Relaxed structures: I4/mmm Ca4Sb2O(001) on F-43m ScPtSb(100)

2 cells of Ca4Sb2O(001) on 2 of ScPtSb(100), with [110] along [001]; the film is strained by −4.2% and −4.2% in the plane and +2.4% along its normal. The learned potential PET-MAD placed the film on the substrate, for up to three pairs of terminations. DFT then relaxed up to 6 Å on each side of the interface, with the rest of the substrate held and the rest of the film rigid, and the same atoms of each slab alone.

The interface (24 Ca, 6 O, 14 Pt, 26 Sb and 14 Sc atoms), relaxed in r2SCAN+rVV10:
84
Lattice="4.482 4.482 0 -4.482 4.482 0 0 0 60.48" pbc="T T F"
Pt -2.237 4.48 7.746
Sb 2.245 2.415 8.738
Sb 2.243 6.547 8.742
Sc 0.034 4.483 8.925
Sc 4.453 4.484 8.924
Pt 0.003 2.242 10.444
Pt 0.002 6.724 10.445
Sc -2.237 2.239 12.004
Sc 2.244 2.247 12.004
Sb -4.476 4.483 12.026
Sb -0.001 4.483 12.026
Pt -2.241 4.482 13.592
Pt 2.241 4.482 13.592
Sc 0 0 15.176
Sb -2.241 2.241 15.176
Sb 2.241 2.241 15.176
Sc 0 4.482 15.176
Pt 0 2.241 16.761
Pt 0 6.723 16.761
Sb 0 0 18.345
Sc -2.241 2.241 18.345
Sc 2.241 2.241 18.345
Sb 0 4.482 18.345
Pt -2.241 4.482 19.93
Pt 2.241 4.482 19.93
Sc 0 0 21.515
Sb -2.241 2.241 21.515
Sb 2.241 2.241 21.515
Sc 0 4.482 21.515
Pt 0 2.241 23.099
Pt 0 6.723 23.099
Sc -2.236 2.241 24.669
Sc 2.235 2.241 24.669
Sb -0.001 4.484 24.681
Sb -0.001 8.962 24.681
Pt -2.242 4.482 26.239
Pt 2.24 4.481 26.239
Sb -2.18 6.723 27.793
Sb 2.178 6.723 27.793
Sc -0.001 4.559 27.897
Sc -0.001 8.886 27.897
Pt -0.002 2.24 29.198
Ca -2.098 6.722 30.882
Ca 2.093 6.722 30.882
Sb -0.003 0.064 31.154
Sb -0.003 4.416 31.154
Ca -0.003 2.239 33.468
Ca -2.243 4.481 33.514
Ca 2.237 4.481 33.514
O -2.23 6.722 33.492
O 2.224 6.722 33.492
Ca -0.003 6.723 33.558
Sb -0.003 4.481 35.84
Sb 4.479 4.481 35.84
Ca 2.238 2.24 36.312
Ca 2.238 6.722 36.312
Ca -0.004 4.481 39.032
Ca 4.478 4.481 39.032
Sb 2.238 2.24 39.507
Sb 2.238 6.722 39.507
Ca -0.002 2.24 41.83
Ca -2.244 4.481 41.833
O -0.003 4.482 41.833
Ca 2.238 4.481 41.833
O 4.479 4.482 41.833
Ca -0.002 6.723 41.83
Sb 2.238 2.24 44.157
Sb 2.238 6.722 44.157
Ca -0.003 4.481 44.629
Ca 4.479 4.481 44.629
Ca 2.237 2.24 47.349
Ca 2.237 6.722 47.349
Sb -0.003 4.481 47.824
Sb 4.479 4.481 47.824
Ca -0.003 2.239 50.158
O 2.238 2.239 50.231
Ca -2.245 4.478 50.156
Ca 2.237 4.478 50.156
Ca -0.003 6.721 50.158
O 2.238 6.721 50.231
Sb -0.005 4.481 52.505
Sb 4.476 4.481 52.505
Ca 2.236 2.24 52.793
Ca 2.236 6.722 52.793

The strained slab of I4/mmm Ca4Sb2O(001) alone (24 Ca, 6 O and 12 Sb atoms), relaxed in r2SCAN+rVV10:
42
Lattice="4.482 4.482 0 -4.482 4.482 0 0 0 35.84" pbc="T T F"
Ca 2.233 2.239 6.953
Ca 2.235 6.722 6.951
Sb -0.008 4.481 7.242
Sb 4.473 4.48 7.242
O 2.235 2.238 9.51
O 2.235 6.721 9.511
Ca -0.006 2.235 9.588
Ca -2.243 4.479 9.592
Ca 2.233 4.479 9.592
Ca -0.006 6.724 9.593
Sb -0.006 4.481 11.936
Sb 4.476 4.481 11.936
Ca 2.235 2.24 12.408
Ca 2.235 6.722 12.408
Ca -0.007 4.481 15.128
Ca 4.475 4.481 15.128
Sb 2.235 2.24 15.603
Sb 2.235 6.722 15.603
Ca -0.005 2.24 17.926
Ca -2.247 4.481 17.929
O -0.006 4.481 17.929
Ca 2.235 4.481 17.929
O 4.476 4.481 17.929
Ca -0.005 6.722 17.926
Sb 2.235 2.24 20.253
Sb 2.235 6.721 20.253
Ca -0.006 4.481 20.725
Ca 4.476 4.481 20.725
Ca 2.235 2.24 23.445
Ca 2.235 6.722 23.445
Sb -0.006 4.481 23.92
Sb 4.476 4.481 23.92
Ca -0.006 2.239 26.254
O 2.235 2.239 26.327
Ca -2.248 4.478 26.253
Ca 2.234 4.478 26.253
Ca -0.006 6.721 26.254
O 2.235 6.721 26.327
Sb -0.009 4.481 28.601
Sb 4.473 4.481 28.601
Ca 2.233 2.24 28.889
Ca 2.233 6.722 28.889
